Relaxed structures from a DFT study of an O vacancy in amorphous In-Ga-Zn oxide (In:Ga:Zn = 4:2:3)

They can include metastable forms and reference structures, such as a clean host or a free molecule. Learned potentials proposed many of the starting structures, and made any amorphous part.

A periodic cell (Ga16In32O95Zn24, charge +2), relaxed in r2SCAN:
167
Lattice="13.0016 0 0 0 13.0016 0 0 0 13.0016" pbc="T T T"
O 0.053 9.879 0.068
In 7.551 10.754 0.219
In 5.171 1.96 0.33
O 7.875 8.691 0.278
O 1.437 12.524 0.57
Zn 9.579 4.223 0.687
O 9.667 6.185 0.673
O 4.495 7.919 0.694
O 12.541 1.767 0.805
O 11.101 11.994 0.917
O 3.243 2.474 0.962
Ga 2.254 4.006 1.012
O 5.631 5.069 1.043
Ga 4.223 9.691 1.044
O 5.58 10.915 1.124
O 2.719 5.735 1.368
O 12.681 7.046 1.395
Zn 12.692 12.917 1.418
O 10.619 9.364 1.488
Ga 4.408 6.352 1.655
In 8.914 7.767 1.88
In 8.058 1.004 1.996
O 6.008 1.09 1.962
O 8.154 11.73 2.039
Ga 12.552 3.048 2.091
O 8.357 3.247 2.131
O 11.027 4.073 2.099
O 2.902 10.224 2.189
Ga 12.011 8.449 2.337
Zn 2.079 11.983 2.318
Zn 5.134 12.403 2.292
O 1.046 4.062 2.462
Zn 1.046 6.183 2.471
Zn 9.96 11.038 2.48
In 6.802 4.524 2.79
O 7.554 6.502 2.862
O 3.414 0.095 3.06
O 10.682 7.518 3.334
O 0.376 12.395 3.323
O 9.576 0.907 3.367
Zn 11.055 5.647 3.357
Zn 2.017 9.177 3.45
O 8.741 9.357 3.403
O 0.046 9.539 3.397
O 4.763 6.427 3.459
Zn 3.928 1.939 3.595
In 10.044 2.907 3.725
O 12.335 2.391 3.837
O 5.345 3.252 3.768
O 1.773 7.379 3.881
In 7.323 10.781 3.881
O 5.628 11.925 4.114
O 12.746 5.634 4.337
Ga 12.522 11.044 4.302
O 10.716 11.245 4.296
Zn 0.598 0.954 4.534
In 6.518 7.137 4.547
O 9.79 4.782 4.554
O 6.236 9.184 4.639
O 2.176 2.354 4.65
In 0.787 3.887 4.735
In 3.327 6.635 4.951
In 9.892 8.589 4.977
In 3.668 12.179 5.009
O 6.9 4.889 5.075
O 2.99 10.078 5.212
In 9.943 12.998 5.28
O 4.567 1.087 5.427
Ga 5.934 3.306 5.521
O 7.978 12.068 5.488
Zn 6.352 0.196 5.647
O 10.004 2.142 5.752
Ga 8.598 5.262 5.82
O 8.419 7.163 5.824
O 2.1 5.252 5.892
O 1.884 0.024 5.968
O 12.149 0.414 6.03
In 0.178 6.798 5.971
O 4.859 7.371 6.113
O 0.055 10.733 6.126
O 11.622 8.184 6.152
In 4.971 9.562 6.176
O 6.925 1.99 6.478
Ga 1.693 9.799 6.534
In 2.964 1.825 6.571
O 12.837 3.377 6.6
Ga 11.595 2.095 6.724
O 9.379 9.738 6.706
O 1.728 8 6.819
O 4.92 11.599 6.765
O 4.759 3.487 6.941
Ga 0.545 12.378 7.088
Zn 3.277 4.653 7.302
Zn 8.532 11.401 7.338
O 8.621 4.388 7.389
O 9.46 0.096 7.476
In 8.747 2.272 7.54
In 8.192 8.265 7.7
In 11.464 9.508 7.732
O 6.106 9.052 7.879
O 1.928 10.991 7.902
O 12.921 6.05 8.009
O 2.221 3.084 8.084
Zn 5.318 7.128 8.074
O 3.795 0.974 8.375
O 10.74 2.288 8.443
Ga 4.775 12.44 8.389
In 0.443 4.066 8.498
O 3.826 6.049 8.546
O 7.122 6.71 8.52
O 0.012 0.171 8.619
In 5.655 2.325 8.567
O 6.343 0.293 8.885
In 1.764 7.24 8.909
O 9.961 8.269 8.945
O 11.024 11.067 9.03
In 10.895 0.216 9.106
O 12.883 8.479 9.171
O 8.018 10.625 9.153
O 7.557 2.975 9.416
In 8.045 5.12 9.354
In 11.423 6.779 9.435
O 3.243 8.693 9.434
Ga 2.618 10.409 9.517
Zn 2.799 2.022 9.746
O 10.042 5.32 9.725
O 4.321 11.241 9.731
In 6.056 9.904 9.797
O 1.805 5.215 9.858
O 4.34 3.251 9.99
Ga 3.642 4.937 10.062
Zn 7.592 12.441 10.098
O 12.543 3.538 10.245
Zn 10.662 3.598 10.2
In 9.738 9.982 10.282
O 9.13 0.544 10.4
Zn 0.58 12.654 10.399
O 1.304 10.887 10.708
O 5.807 8.313 11.009
O 1.652 1.248 11.058
O 11.864 0.49 11.157
In 0.127 8.739 11.299
In 8.127 2.272 11.383
O 7.35 5.682 11.379
O 12.294 6.603 11.359
O 1.819 7.472 11.371
O 6.588 11.315 11.401
Zn 0.979 5.636 11.624
O 4.353 5.721 11.555
In 3.834 7.933 11.569
O 11.04 9.035 11.577
In 12.979 2.33 11.824
Zn 4.715 11.666 11.88
O 9.876 3.211 11.983
Zn 7.257 7.479 11.999
O 9.451 11.054 12.113
O 6.367 3.11 12.17
Ga 5.915 4.908 12.205
In 10.153 0.083 12.313
O 4.297 0.428 12.295
O 3.522 10.108 12.336
O 1.067 4.011 12.617
Zn 1.695 10.816 12.683
Zn 2.514 0.924 12.822
O 8.347 0.856 12.964
Zn 11.327 6.608 12.97
Ga 11.189 10.27 12.989

A periodic cell (Ga16In32O95Zn24, charge +2), relaxed in HSE06:
167
Lattice="13.0016 0 0 0 13.0016 0 0 0 13.0016" pbc="T T T"
Zn 11.343 6.609 0.004
O 0.059 9.857 0.054
In 7.541 10.73 0.227
In 5.165 1.936 0.307
O 7.857 8.677 0.302
O 1.445 12.523 0.568
Zn 9.568 4.236 0.702
O 9.67 6.198 0.691
O 4.476 7.921 0.699
O 12.56 1.787 0.805
O 3.246 2.48 0.908
O 11.116 11.983 0.885
Ga 2.246 3.995 0.996
O 5.661 5.09 1.04
Ga 4.208 9.693 1.041
O 5.565 10.917 1.102
O 2.745 5.71 1.348
O 12.676 7.049 1.428
Zn 12.695 12.927 1.403
O 10.627 9.356 1.493
Ga 4.419 6.348 1.649
O 6.028 1.073 1.916
In 8.907 7.761 1.893
In 8.066 1.017 1.981
O 8.148 11.719 2.034
Ga 12.557 3.061 2.097
O 8.348 3.264 2.14
O 11.029 4.074 2.115
O 2.904 10.241 2.188
Zn 2.094 12.01 2.316
Zn 5.16 12.397 2.311
Zn 1.088 6.192 2.436
Ga 12 8.445 2.369
O 1.055 4.071 2.463
Zn 9.959 11.032 2.474
In 6.799 4.529 2.796
O 7.557 6.503 2.884
O 3.437 0.089 3.086
O 0.383 12.407 3.316
O 9.546 0.938 3.373
Zn 11.075 5.645 3.392
O 10.673 7.514 3.353
Zn 2.009 9.195 3.444
O 8.76 9.36 3.418
O 0.036 9.544 3.41
O 4.772 6.412 3.454
Zn 3.932 1.934 3.642
In 10.042 2.92 3.725
O 12.345 2.414 3.841
O 5.373 3.23 3.778
O 1.826 7.382 3.823
In 7.346 10.779 3.9
O 5.644 11.908 4.129
Ga 12.524 11.064 4.296
O 10.728 11.303 4.275
O 12.761 5.644 4.383
Zn 0.595 0.961 4.538
In 6.509 7.137 4.547
O 9.793 4.776 4.572
O 2.174 2.361 4.676
In 0.794 3.895 4.748
O 6.272 9.18 4.663
In 3.327 6.628 4.93
In 9.868 8.554 4.994
In 3.68 12.172 5.024
O 6.897 4.889 5.074
O 3.004 10.078 5.228
In 9.941 0.017 5.269
O 4.565 1.073 5.451
Ga 5.953 3.3 5.53
O 7.998 12.067 5.484
Zn 6.364 0.19 5.651
O 10.014 2.145 5.747
Ga 8.588 5.257 5.821
O 8.407 7.153 5.838
O 2.13 5.25 5.88
O 1.897 0.019 5.979
O 12.162 0.43 6.024
In 0.144 6.791 6.018
O 4.846 7.383 6.089
O 0.065 10.743 6.108
O 11.602 8.185 6.171
In 4.987 9.564 6.172
O 6.945 1.981 6.467
Ga 1.689 9.801 6.529
In 2.964 1.81 6.583
O 12.837 3.387 6.61
Ga 11.599 2.1 6.722
O 9.363 9.712 6.71
O 1.684 8.003 6.822
O 4.923 11.588 6.771
O 4.782 3.469 6.951
Ga 0.541 12.375 7.077
Zn 3.294 4.639 7.294
Zn 8.561 11.395 7.339
O 8.592 4.377 7.385
O 9.469 0.102 7.462
In 8.754 2.277 7.528
In 8.184 8.257 7.711
In 11.435 9.49 7.75
O 6.102 9.043 7.882
O 1.918 10.979 7.903
O 12.91 6.046 8.03
Zn 5.325 7.115 8.048
O 2.219 3.084 8.075
O 3.794 0.969 8.378
O 10.734 2.282 8.431
Ga 4.771 12.438 8.389
In 0.452 4.068 8.499
O 3.834 6.042 8.534
O 7.127 6.704 8.521
O 12.984 0.145 8.607
In 5.657 2.323 8.578
O 6.327 0.3 8.888
In 1.753 7.245 8.905
O 9.95 8.273 8.958
O 10.983 11.066 9.004
In 10.882 0.22 9.098
O 12.866 8.468 9.181
O 8.008 10.615 9.157
O 7.556 2.975 9.419
In 8.041 5.115 9.351
O 3.205 8.685 9.445
In 11.41 6.788 9.452
Ga 2.611 10.409 9.515
Zn 2.803 2.028 9.741
O 10.038 5.324 9.671
O 4.326 11.221 9.712
O 1.813 5.234 9.845
In 6.051 9.899 9.794
O 4.338 3.261 9.976
Ga 3.65 4.95 10.052
Zn 7.576 12.436 10.095
O 12.549 3.53 10.234
Zn 10.67 3.622 10.197
In 9.729 9.995 10.282
O 9.119 0.537 10.401
Zn 0.567 12.663 10.388
O 1.307 10.901 10.704
O 1.634 1.264 11.047
O 5.783 8.326 11.014
O 11.845 0.502 11.151
In 0.123 8.728 11.297
In 8.141 2.283 11.385
O 7.337 5.683 11.368
O 12.275 6.606 11.366
O 1.81 7.474 11.388
O 6.592 11.296 11.405
O 4.363 5.719 11.547
Zn 0.969 5.636 11.607
In 3.819 7.933 11.575
O 11.048 9.069 11.557
In 12.974 2.334 11.82
Zn 4.726 11.648 11.899
O 9.852 3.266 11.964
Zn 7.227 7.482 12.001
O 9.43 11.038 12.117
O 6.366 3.095 12.172
Ga 5.918 4.894 12.202
In 10.146 0.046 12.291
O 4.297 0.419 12.269
O 3.513 10.097 12.334
O 1.044 4.018 12.619
Zn 1.687 10.815 12.676
Zn 2.515 0.916 12.793
O 8.406 0.897 12.97
Ga 11.202 10.255 12.995

A periodic cell (Ga16In32O95Zn24, charge +2), relaxed in r2SCAN:
167
Lattice="13.0016 0 0 0 13.0016 0 0 0 13.0016" pbc="T T T"
Ga 11.193 10.232 0.01
In 7.538 10.732 0.218
In 5.197 1.943 0.254
O 7.853 8.684 0.274
O 1.432 12.567 0.567
O 9.672 6.282 0.672
O 4.444 7.902 0.686
O 12.478 1.758 0.789
O 3.274 2.465 0.919
Zn 9.492 4.354 0.864
O 11.085 11.973 0.941
Ga 2.245 3.968 0.971
O 5.628 5.065 1.015
Ga 4.2 9.679 1.022
O 5.548 10.915 1.079
O 2.707 5.705 1.286
O 12.683 7.124 1.347
Zn 12.672 12.919 1.415
O 10.629 9.354 1.518
Ga 4.382 6.325 1.632
O 6.016 1.082 1.901
In 8.886 7.779 1.903
In 8.061 1.008 1.968
O 8.137 11.713 2.014
Ga 12.523 3.047 2.067
O 2.873 10.238 2.144
O 8.318 3.264 2.204
O 11.012 4.091 2.154
Zn 2.072 11.999 2.31
Zn 5.126 12.41 2.26
O 1.032 4.057 2.42
Zn 1.045 6.193 2.379
Ga 12.001 8.433 2.401
Zn 9.953 11.056 2.477
In 6.727 4.528 2.814
O 7.555 6.481 2.881
O 3.415 0.094 3.052
O 9.584 0.868 3.322
O 0.368 12.375 3.305
Zn 11.052 5.641 3.412
O 4.778 6.333 3.435
O 10.673 7.509 3.371
Zn 2.025 9.183 3.432
O 8.72 9.35 3.409
O 0.049 9.522 3.441
Zn 3.934 1.92 3.606
In 10.014 2.891 3.716
O 1.861 7.358 3.744
O 12.347 2.378 3.815
O 5.345 3.216 3.8
In 7.296 10.766 3.868
O 5.619 11.923 4.077
O 12.78 5.661 4.307
Ga 12.512 11.048 4.308
O 10.701 11.207 4.302
Zn 0.624 0.944 4.493
O 2.184 2.338 4.64
O 9.804 4.763 4.598
In 6.501 7.122 4.552
O 6.199 9.166 4.615
In 0.797 3.883 4.689
In 3.319 6.595 4.915
In 9.868 8.583 4.99
In 3.68 12.154 4.995
O 6.871 4.889 5.096
O 2.976 10.047 5.188
In 9.909 12.962 5.261
O 4.574 1.06 5.436
O 7.946 12.048 5.478
Ga 5.93 3.295 5.557
Zn 6.354 0.202 5.653
O 9.982 2.087 5.688
Ga 8.579 5.257 5.818
O 8.397 7.16 5.83
O 12.182 0.354 5.947
O 2.093 5.233 5.865
O 1.905 12.993 5.944
In 0.136 6.741 6.005
O 4.835 7.346 6.099
O 0.038 10.698 6.137
O 11.585 8.141 6.194
In 4.952 9.531 6.174
O 6.934 1.991 6.526
O 12.831 3.377 6.533
Ga 1.681 9.751 6.509
In 2.961 1.804 6.572
Ga 11.625 2.044 6.59
O 9.358 9.736 6.706
O 4.921 11.565 6.748
O 1.699 7.954 6.8
O 4.719 3.455 6.954
Ga 0.559 12.355 7.049
Zn 3.2 4.598 7.31
Zn 8.487 11.386 7.346
O 8.59 4.364 7.371
O 9.465 0.031 7.462
In 8.824 2.27 7.551
In 8.165 8.252 7.708
In 11.434 9.553 7.695
O 6.083 9.027 7.885
O 1.965 10.935 7.873
O 12.922 5.989 8.018
O 2.137 3.038 8.088
Zn 5.29 7.077 8.062
O 10.85 2.184 8.27
O 3.806 0.944 8.364
Ga 4.784 12.409 8.373
In 0.286 3.944 8.524
O 3.777 6.01 8.536
O 7.096 6.683 8.511
O 0.048 0.116 8.592
In 5.683 2.292 8.565
O 6.354 0.248 8.87
In 1.741 7.15 8.887
O 9.947 8.294 8.933
In 10.928 0.229 9.083
O 11.077 11.036 9.102
O 12.868 8.454 9.157
O 8.038 10.588 9.173
In 8.044 5.085 9.326
O 7.588 2.944 9.417
In 11.422 6.82 9.373
O 3.191 8.615 9.467
Ga 2.658 10.362 9.477
O 10.023 5.376 9.623
Zn 2.792 1.992 9.719
O 4.341 11.195 9.713
In 6.085 9.877 9.812
O 1.759 5.15 9.871
O 4.334 3.217 9.976
Ga 3.599 4.887 10.058
Zn 7.626 12.445 10.086
O 12.367 3.432 10.261
In 9.777 9.912 10.307
O 9.168 0.548 10.402
Zn 0.595 12.611 10.369
O 1.331 10.84 10.673
O 1.653 1.204 11.029
Zn 10.894 4.43 11.017
O 5.759 8.313 11.041
O 11.891 0.401 11.153
In 0.197 8.923 11.201
O 12.066 6.156 11.317
In 8.252 2.338 11.377
O 7.343 5.684 11.355
O 1.686 7.449 11.389
O 6.621 11.318 11.401
O 4.334 5.703 11.528
Zn 0.921 5.602 11.63
In 3.767 7.888 11.565
O 11.088 8.836 11.65
In 12.964 2.256 11.795
Zn 4.737 11.637 11.882
Zn 7.228 7.469 11.996
O 6.413 3.106 12.135
O 9.522 10.969 12.112
O 9.825 3.398 12.195
Ga 5.914 4.893 12.177
In 10.177 0.027 12.302
O 4.298 0.404 12.251
O 3.503 10.088 12.308
O 1.06 3.942 12.581
Zn 1.736 10.878 12.689
Zn 2.53 0.937 12.795
O 8.418 0.892 12.947
Zn 11.288 6.9 12.908
O 0.051 9.988 12.997

A periodic cell (Ga16In32O95Zn24, charge +2), relaxed in r2SCAN:
167
Lattice="13.0016 0 0 0 13.0016 0 0 0 13.0016" pbc="T T T"
In 7.539 10.735 0.209
In 5.22 1.886 0.309
O 7.843 8.684 0.273
O 1.432 12.582 0.547
O 9.661 6.267 0.665
O 4.436 7.905 0.688
O 12.473 1.752 0.776
O 3.296 2.449 0.946
Zn 9.501 4.338 0.857
O 5.498 10.937 0.938
O 11.062 11.972 0.93
Ga 2.273 3.961 0.972
O 5.653 5.106 1.037
Ga 4.162 9.678 0.992
O 2.738 5.692 1.314
O 12.681 7.115 1.337
Zn 12.662 12.906 1.398
O 10.627 9.34 1.487
Ga 4.398 6.349 1.668
In 8.89 7.775 1.889
O 6.003 1.002 1.98
In 8.061 0.987 1.975
O 8.092 11.705 2.035
Ga 12.539 3.04 2.053
O 11.027 4.082 2.137
O 2.813 10.247 2.079
O 8.321 3.251 2.197
Zn 2.085 12.037 2.292
Zn 5.139 12.298 2.296
O 1.042 4.052 2.407
Zn 1.056 6.194 2.365
Ga 12.002 8.435 2.382
Zn 9.93 11.034 2.466
In 6.769 4.553 2.815
O 7.561 6.513 2.921
O 3.452 0.087 3.051
O 9.601 0.864 3.308
O 0.374 12.381 3.291
Zn 11.07 5.638 3.392
O 10.675 7.503 3.351
Zn 2.006 9.21 3.411
O 8.754 9.377 3.359
O 0.032 9.539 3.422
O 4.795 6.426 3.469
Zn 3.997 1.911 3.56
In 10.04 2.876 3.7
O 1.864 7.382 3.704
O 12.371 2.372 3.804
O 5.379 3.244 3.798
In 7.308 10.726 3.94
O 5.346 11.283 3.943
O 12.793 5.657 4.294
Ga 12.505 11.062 4.301
O 10.691 11.231 4.293
Zn 0.655 0.943 4.481
O 2.232 2.335 4.619
O 9.824 4.74 4.571
In 6.538 7.097 4.64
In 0.828 3.88 4.673
In 3.29 6.655 4.927
In 9.859 8.571 4.971
In 3.688 12.12 4.979
O 6.912 4.902 5.132
O 6.72 9.107 5.156
O 2.983 10.013 5.203
In 9.899 12.971 5.249
O 4.66 0.997 5.373
O 7.864 12.13 5.45
Ga 5.945 3.331 5.559
O 9.986 2.086 5.685
O 2.095 5.24 5.847
Ga 8.652 5.231 5.839
Zn 6.371 0.254 5.915
O 12.212 0.354 5.933
O 8.514 7.105 5.855
O 1.94 12.992 5.932
In 0.1 6.718 6.012
O 4.811 7.41 6.084
In 5.005 9.588 6.143
O 0.053 10.702 6.121
O 11.591 8.159 6.164
In 3.021 1.8 6.532
O 12.822 3.396 6.507
Ga 1.679 9.726 6.509
Ga 11.645 2.038 6.565
O 6.938 2.064 6.601
O 9.367 9.771 6.671
O 4.979 11.622 6.746
O 1.677 7.927 6.793
O 4.679 3.428 6.911
Ga 0.589 12.35 7.037
Zn 3.177 4.597 7.301
Zn 8.487 11.389 7.337
O 9.456 0.035 7.438
O 8.667 4.365 7.401
In 8.859 2.286 7.585
In 8.094 8.296 7.625
In 11.411 9.551 7.676
O 1.983 10.925 7.86
O 12.88 5.978 8.023
O 6.001 9.043 7.951
O 2.123 3.021 8.051
Zn 5.235 7.139 8.081
O 3.818 0.955 8.344
O 10.889 2.166 8.259
O 7.062 6.68 8.422
Ga 4.772 12.408 8.399
In 0.273 3.93 8.511
O 3.766 6.004 8.524
O 0.057 0.099 8.58
In 5.686 2.315 8.578
O 6.365 0.255 8.828
In 1.711 7.141 8.884
O 9.901 8.297 8.887
In 10.938 0.213 9.073
O 12.842 8.448 9.144
O 11.057 11.035 9.088
O 8.022 10.602 9.152
In 8.014 5.126 9.316
O 7.579 2.973 9.434
In 11.38 6.831 9.376
O 3.165 8.6 9.466
Ga 2.651 10.353 9.481
Zn 2.775 1.999 9.684
O 9.978 5.406 9.685
O 4.322 11.202 9.724
In 6.074 9.889 9.847
O 1.747 5.136 9.851
O 4.324 3.223 9.957
Ga 3.589 4.891 10.05
Zn 7.629 12.455 10.066
O 12.365 3.439 10.264
In 9.752 9.9 10.28
O 9.163 0.568 10.385
Zn 0.597 12.607 10.362
O 1.31 10.831 10.659
O 1.655 1.204 11.009
Zn 10.884 4.422 11.02
O 11.887 0.396 11.143
O 5.737 8.307 11.054
In 0.182 8.917 11.188
O 7.298 5.681 11.347
O 12.059 6.151 11.313
In 8.23 2.348 11.386
O 1.664 7.432 11.38
O 6.631 11.338 11.385
O 4.307 5.686 11.538
Zn 0.906 5.579 11.615
In 3.742 7.877 11.563
O 11.068 8.833 11.62
In 12.968 2.25 11.787
Zn 4.744 11.629 11.934
Zn 7.2 7.462 12.009
O 9.51 10.972 12.09
O 4.311 0.42 12.218
O 6.396 3.095 12.186
O 9.829 3.37 12.199
Ga 5.887 4.882 12.197
In 10.165 0.033 12.287
O 3.464 10.066 12.274
O 1.097 3.926 12.571
Zn 1.714 10.877 12.686
Zn 2.543 0.945 12.768
O 8.387 0.874 12.943
Zn 11.284 6.883 12.907
O 0.028 9.99 12.977
Ga 11.173 10.231 12.984

A periodic cell (Ga16In32O95Zn24, charge +2), relaxed in HSE06:
167
Lattice="13.0016 0 0 0 13.0016 0 0 0 13.0016" pbc="T T T"
Ga 11.196 10.216 0.005
In 5.19 1.92 0.237
In 7.528 10.705 0.225
O 7.835 8.668 0.294
O 1.444 12.562 0.565
O 9.678 6.286 0.697
O 4.43 7.9 0.686
O 12.505 1.775 0.787
O 3.276 2.465 0.87
Zn 9.496 4.352 0.864
O 11.096 11.965 0.909
Ga 2.238 3.954 0.953
O 5.657 5.08 1.01
Ga 4.189 9.676 1.02
O 5.539 10.908 1.069
O 2.734 5.678 1.258
O 12.682 7.124 1.369
Zn 12.677 12.923 1.395
O 10.635 9.347 1.518
Ga 4.394 6.318 1.622
O 6.037 1.059 1.858
In 8.879 7.771 1.911
In 8.069 1.019 1.95
O 8.134 11.696 2.006
Ga 12.532 3.055 2.074
O 2.871 10.246 2.14
O 8.312 3.275 2.209
O 11.015 4.084 2.168
Zn 1.09 6.203 2.334
Zn 2.086 12.019 2.31
Zn 5.151 12.401 2.279
O 1.04 4.067 2.417
Ga 11.993 8.429 2.417
Zn 9.958 11.054 2.463
In 6.726 4.528 2.816
O 7.557 6.479 2.897
O 3.436 0.085 3.078
O 9.553 0.897 3.327
O 0.375 12.38 3.298
Zn 11.072 5.635 3.442
O 4.79 6.312 3.425
O 10.672 7.503 3.384
Zn 2.017 9.194 3.431
O 8.733 9.341 3.42
O 0.041 9.52 3.452
Zn 3.935 1.913 3.651
In 10.007 2.9 3.715
O 1.923 7.356 3.682
O 12.363 2.397 3.82
O 5.374 3.192 3.806
In 7.315 10.759 3.877
O 5.633 11.903 4.091
Ga 12.515 11.059 4.3
O 10.713 11.258 4.277
O 12.791 5.666 4.358
Zn 0.622 0.947 4.495
In 6.494 7.119 4.545
O 9.803 4.756 4.61
O 6.222 9.159 4.626
O 2.182 2.342 4.667
In 0.803 3.889 4.705
In 3.323 6.58 4.887
In 9.848 8.545 4.999
In 3.692 12.146 5.01
O 6.869 4.885 5.095
O 2.986 10.043 5.202
In 9.905 12.976 5.248
O 4.572 1.044 5.458
O 7.964 12.042 5.466
Zn 6.369 0.196 5.645
Ga 5.949 3.287 5.562
O 9.994 2.087 5.68
Ga 8.57 5.249 5.819
O 8.387 7.147 5.839
O 12.197 0.371 5.946
O 2.129 5.224 5.851
In 0.102 6.738 6.046
O 1.918 12.985 5.957
O 4.822 7.353 6.072
O 0.044 10.705 6.122
O 11.567 8.143 6.204
In 4.967 9.527 6.166
O 6.953 1.979 6.511
O 12.829 3.383 6.548
Ga 1.677 9.752 6.506
In 2.961 1.786 6.583
Ga 11.626 2.048 6.595
O 9.344 9.707 6.703
O 1.658 7.956 6.802
O 4.917 11.547 6.755
O 4.746 3.436 6.962
Ga 0.552 12.354 7.037
Zn 3.224 4.585 7.3
Zn 8.51 11.373 7.338
O 9.472 0.027 7.442
O 8.573 4.353 7.368
In 8.825 2.272 7.534
In 8.162 8.238 7.713
In 11.409 9.534 7.703
O 6.085 9.015 7.88
O 1.955 10.92 7.876
O 12.911 5.99 8.038
Zn 5.301 7.061 8.031
O 2.141 3.037 8.078
O 10.828 2.171 8.264
O 3.803 0.937 8.367
Ga 4.778 12.404 8.371
In 0.307 3.955 8.521
O 3.787 6.005 8.522
O 7.104 6.671 8.504
O 0.016 0.087 8.582
In 5.685 2.288 8.573
O 6.338 0.253 8.874
In 1.735 7.155 8.882
O 9.934 8.294 8.941
In 10.91 0.225 9.071
O 11.044 11.03 9.074
O 12.852 8.445 9.162
O 8.028 10.577 9.175
In 8.045 5.079 9.323
O 7.584 2.945 9.419
In 11.411 6.83 9.397
O 3.161 8.607 9.477
Ga 2.652 10.358 9.477
O 10.017 5.386 9.596
Zn 2.797 1.996 9.715
O 4.346 11.174 9.695
In 6.08 9.868 9.803
O 1.773 5.17 9.855
O 4.333 3.226 9.959
Ga 3.612 4.901 10.046
Zn 7.61 12.434 10.083
O 12.386 3.43 10.245
In 9.773 9.92 10.301
O 9.154 0.536 10.399
Zn 0.579 12.615 10.359
O 1.329 10.842 10.669
O 1.637 1.212 11.017
Zn 10.891 4.414 10.971
O 5.738 8.322 11.036
O 11.871 0.413 11.145
In 0.2 8.928 11.191
O 7.328 5.683 11.342
O 12.049 6.152 11.321
In 8.254 2.338 11.374
O 1.679 7.456 11.398
O 6.624 11.293 11.405
O 4.344 5.701 11.518
Zn 0.912 5.6 11.609
In 3.754 7.887 11.568
O 11.095 8.863 11.621
In 12.96 2.258 11.787
Zn 4.748 11.62 11.896
Zn 7.196 7.469 11.996
O 6.407 3.089 12.136
O 9.508 10.953 12.11
O 4.301 0.395 12.228
O 9.799 3.431 12.168
Ga 5.917 4.878 12.173
O 3.497 10.079 12.309
In 10.169 12.998 12.28
O 1.047 3.944 12.573
Zn 1.728 10.868 12.692
Zn 2.532 0.926 12.767
O 8.466 0.919 12.949
Zn 11.304 6.868 12.937
O 0.05 9.971 12.983
